Relaxed structures: Rb2AgCoCl6

Films of Rb2AgCoCl6 with (10-10) faces were cut to different thicknesses. Each has the bulk's composition, and bare surfaces. Indices refer to the conventional cell of the ordered crystal (P-3m1). The in-plane lattice was held at the bulk's, and all atoms relaxed.

Rb2AgCoCl6 (P-3m1), relaxed in WC (SIESTA):
{"group": "P-3m1", "cell": {"a": 6.824, "c": 6.575}, "sites": [["Ag", "1a", 0, 0, 0], ["Cl", "6i", 0.1563, 0.3126, 0.6988], ["Co", "1b", 0, 0, 0.5], ["Rb", "2d", "1/3", "2/3", 0.3003]]}

The (10-10) surface of Rb2AgCoCl6 (P-3m1), 5.9 Å film, relaxed in HSE06 (VASP):
10
Lattice="6.7285 0 0 0 7.037 0 0 0 16.9486" pbc="T T F"
Cl 1.982 3.518 6.67
Rb 2.039 0 6.77
Cl 4.646 1.916 7.494
Cl 4.646 5.121 7.494
Ag 0 3.518 8.474
Co 3.364 3.518 8.474
Cl 2.082 1.916 9.455
Cl 2.082 5.121 9.455
Rb 4.69 0 10.179
Cl 4.747 3.518 10.279

The (10-10) surface of Rb2AgCoCl6 (P-3m1), 5.9 Å film, relaxed in PBEsol (GPAW):
10
Lattice="6.543 0 0 0 6.8445 0 0 0 16.9486" pbc="T T F"
Cl 1.885 3.422 6.694
Rb 1.893 0 6.818
Cl 4.527 1.833 7.475
Cl 4.527 5.012 7.475
Ag 0 3.422 8.474
Co 3.272 3.422 8.474
Cl 2.016 1.833 9.473
Cl 2.016 5.012 9.473
Rb 4.65 0 10.131
Cl 4.658 3.422 10.255

The (10-10) surface of Rb2AgCoCl6 (P-3m1), 5.9 Å film, relaxed in r2SCAN (VASP):
10
Lattice="6.5801 0 0 0 6.9244 0 0 0 16.9486" pbc="T T F"
Cl 1.922 3.462 6.644
Rb 1.884 0 6.769
Cl 4.57 1.847 7.481
Cl 4.57 5.078 7.481
Ag 0 3.462 8.474
Co 3.29 3.462 8.474
Cl 2.01 1.847 9.468
Cl 2.01 5.078 9.468
Rb 4.696 0 10.18
Cl 4.658 3.462 10.304

The (10-10) surface of Rb2AgCoCl6 (P-3m1), 5.9 Å film, relaxed in WC (SIESTA):
10
Lattice="6.5769 0 0 0 6.825 0 0 0 16.9486" pbc="T T F"
Cl 1.912 3.412 6.675
Rb 1.898 0 6.822
Cl 4.553 1.816 7.474
Cl 4.553 5.009 7.474
Ag 0 3.412 8.474
Co 3.288 3.412 8.474
Cl 2.024 1.816 9.474
Cl 2.024 5.009 9.474
Rb 4.679 0 10.126
Cl 4.665 3.412 10.274

The (10-10) surface of Rb2AgCoCl6 (P-3m1), 11.8 Å film, relaxed in HSE06 (VASP):
20
Lattice="6.7285 0 0 0 7.037 0 0 0 22.8714" pbc="T T F"
Cl 1.971 3.518 6.524
Rb 2.016 0 6.684
Cl 4.596 1.902 7.442
Cl 4.596 5.135 7.442
Ag 6.646 3.518 8.211
Co 3.302 3.518 8.369
Cl 1.984 1.934 9.333
Cl 1.984 5.103 9.333
Cl 4.654 3.518 10.186
Rb 4.589 0 10.42
Rb 2.14 3.518 12.451
Cl 2.074 0 12.685
Cl 4.744 1.584 13.539
Cl 4.744 5.453 13.539
Co 3.427 0 14.503
Ag 0.082 0 14.66
Cl 2.132 1.616 15.43
Cl 2.132 5.421 15.43
Rb 4.713 3.518 16.188
Cl 4.758 0 16.347

The (10-10) surface of Rb2AgCoCl6 (P-3m1), 11.8 Å film, relaxed in PBEsol (GPAW):
20
Lattice="6.543 0 0 0 6.8445 0 0 0 22.8714" pbc="T T F"
Cl 1.88 3.422 6.624
Rb 1.862 0 6.794
Cl 4.479 1.814 7.512
Cl 4.479 5.031 7.512
Ag 6.455 3.422 8.322
Co 3.208 3.422 8.447
Cl 1.911 1.851 9.422
Cl 1.911 4.994 9.422
Cl 4.561 3.422 10.249
Rb 4.524 0 10.425
Rb 2.019 3.422 12.446
Cl 1.982 0 12.623
Cl 4.632 1.572 13.449
Cl 4.632 5.273 13.449
Co 3.335 0 14.424
Ag 0.088 0 14.55
Cl 2.064 1.609 15.36
Cl 2.064 5.236 15.36
Rb 4.681 3.422 16.077
Cl 4.663 0 16.248

The (10-10) surface of Rb2AgCoCl6 (P-3m1), 11.8 Å film, relaxed in r2SCAN (VASP):
20
Lattice="6.5801 0 0 0 6.9244 0 0 0 22.8714" pbc="T T F"
Cl 1.901 3.462 6.549
Rb 1.838 0 6.72
Cl 4.51 1.828 7.47
Cl 4.51 5.096 7.47
Ag 6.497 3.462 8.299
Co 3.227 3.462 8.41
Cl 1.915 1.864 9.393
Cl 1.915 5.06 9.393
Cl 4.576 3.462 10.249
Rb 4.587 0 10.418
Rb 1.993 3.462 12.453
Cl 2.005 0 12.622
Cl 4.665 1.598 13.479
Cl 4.665 5.326 13.479
Co 3.353 0 14.461
Ag 0.083 0 14.572
Cl 2.07 1.634 15.402
Cl 2.07 5.29 15.402
Rb 4.742 3.462 16.151
Cl 4.679 0 16.322

The (10-10) surface of Rb2AgCoCl6 (P-3m1), 11.8 Å film, relaxed in WC (SIESTA):
20
Lattice="6.5769 0 0 0 6.825 0 0 0 22.8714" pbc="T T F"
Cl 1.886 3.412 6.626
Rb 1.846 0 6.815
Cl 4.485 1.796 7.523
Cl 4.485 5.029 7.523
Ag 6.481 3.412 8.347
Co 3.211 3.412 8.464
Cl 1.909 1.833 9.443
Cl 1.909 4.992 9.443
Cl 4.564 3.412 10.276
Rb 4.562 0 10.417
Rb 2.014 3.412 12.454
Cl 2.012 0 12.596
Cl 4.668 1.58 13.428
Cl 4.668 5.245 13.428
Co 3.366 0 14.408
Ag 0.095 0 14.525
Cl 2.092 1.617 15.348
Cl 2.092 5.208 15.348
Rb 4.731 3.412 16.057
Cl 4.691 0 16.246

The (10-10) surface of Rb2AgCoCl6 (P-3m1), 17.8 Å film, relaxed in HSE06 (VASP):
30
Lattice="6.7285 0 0 0 7.037 0 0 0 28.7943" pbc="T T F"
Cl 1.953 3.518 6.43
Rb 1.995 0 6.591
Cl 4.576 1.901 7.353
Cl 4.576 5.136 7.353
Ag 6.626 3.518 8.118
Co 3.28 3.518 8.278
Cl 1.961 1.934 9.24
Cl 1.961 5.103 9.24
Cl 4.63 3.518 10.098
Rb 4.566 0 10.328
Rb 2.109 3.518 12.369
Cl 2.034 0 12.559
Cl 4.679 1.598 13.466
Cl 4.679 5.439 13.466
Ag 0 0 14.397
Co 3.364 0 14.397
Cl 2.049 1.598 15.328
Cl 2.049 5.439 15.328
Cl 4.694 0 16.236
Rb 4.619 3.518 16.425
Rb 2.162 0 18.466
Cl 2.099 3.518 18.696
Cl 4.768 1.934 19.555
Cl 4.768 5.103 19.555
Co 3.448 3.518 20.516
Ag 0.102 3.518 20.676
Cl 2.153 1.901 21.441
Cl 2.153 5.136 21.441
Rb 4.734 0 22.203
Cl 4.776 3.518 22.365

The (10-10) surface of Rb2AgCoCl6 (P-3m1), 17.8 Å film, relaxed in PBEsol (GPAW):
30
Lattice="6.543 0 0 0 6.8445 0 0 0 28.7943" pbc="T T F"
Cl 1.894 3.422 6.608
Rb 1.876 0 6.778
Cl 4.491 1.813 7.505
Cl 4.491 5.031 7.505
Ag 6.464 3.422 8.309
Co 3.217 3.422 8.436
Cl 1.917 1.851 9.405
Cl 1.917 4.994 9.405
Cl 4.563 3.422 10.243
Rb 4.527 0 10.428
Rb 1.991 3.422 12.425
Cl 1.96 0 12.566
Cl 4.573 1.59 13.472
Cl 4.573 5.255 13.472
Ag 0 0 14.397
Co 3.272 0 14.397
Cl 1.97 1.59 15.323
Cl 1.97 5.255 15.323
Cl 4.583 0 16.229
Rb 4.552 3.422 16.369
Rb 2.016 0 18.366
Cl 1.98 3.422 18.552
Cl 4.626 1.851 19.389
Cl 4.626 4.994 19.389
Co 3.327 3.422 20.359
Ag 0.079 3.422 20.486
Cl 2.052 1.813 21.289
Cl 2.052 5.031 21.289
Rb 4.667 0 22.016
Cl 4.649 3.422 22.186

The (10-10) surface of Rb2AgCoCl6 (P-3m1), 17.8 Å film, relaxed in r2SCAN (VASP):
30
Lattice="6.5801 0 0 0 6.9244 0 0 0 28.7943" pbc="T T F"
Cl 1.911 3.462 6.503
Rb 1.85 0 6.674
Cl 4.517 1.827 7.431
Cl 4.517 5.097 7.431
Ag 6.502 3.462 8.253
Co 3.231 3.462 8.365
Cl 1.917 1.864 9.342
Cl 1.917 5.06 9.342
Cl 4.575 3.462 10.207
Rb 4.578 0 10.384
Rb 1.969 3.462 12.398
Cl 1.974 0 12.537
Cl 4.6 1.615 13.46
Cl 4.6 5.309 13.46
Ag 0 0 14.397
Co 3.29 0 14.397
Cl 1.98 1.615 15.334
Cl 1.98 5.309 15.334
Cl 4.606 0 16.257
Rb 4.611 3.462 16.396
Rb 2.002 0 18.411
Cl 2.005 3.462 18.588
Cl 4.663 1.864 19.452
Cl 4.663 5.06 19.452
Co 3.349 3.462 20.429
Ag 0.078 3.462 20.541
Cl 2.063 1.827 21.364
Cl 2.063 5.097 21.364
Rb 4.73 0 22.121
Cl 4.669 3.462 22.291

The (10-10) surface of Rb2AgCoCl6 (P-3m1), 17.8 Å film, relaxed in WC (SIESTA):
30
Lattice="6.5769 0 0 0 6.825 0 0 0 28.7943" pbc="T T F"
Cl 1.889 3.412 6.631
Rb 1.853 0 6.818
Cl 4.487 1.796 7.537
Cl 4.487 5.029 7.537
Ag 6.481 3.412 8.356
Co 3.209 3.412 8.473
Cl 1.905 1.832 9.447
Cl 1.905 4.993 9.447
Cl 4.556 3.412 10.29
Rb 4.558 0 10.441
Rb 1.968 3.412 12.446
Cl 1.972 0 12.557
Cl 4.591 1.598 13.464
Cl 4.591 5.227 13.464
Ag 0 0 14.397
Co 3.288 0 14.397
Cl 1.986 1.598 15.33
Cl 1.986 5.227 15.33
Cl 4.605 0 16.237
Rb 4.609 3.412 16.348
Rb 2.019 0 18.354
Cl 2.021 3.412 18.504
Cl 4.672 1.832 19.348
Cl 4.672 4.993 19.348
Co 3.368 3.412 20.322
Ag 0.096 3.412 20.439
Cl 2.09 1.796 21.257
Cl 2.09 5.029 21.257
Rb 4.724 0 21.976
Cl 4.688 3.412 22.164
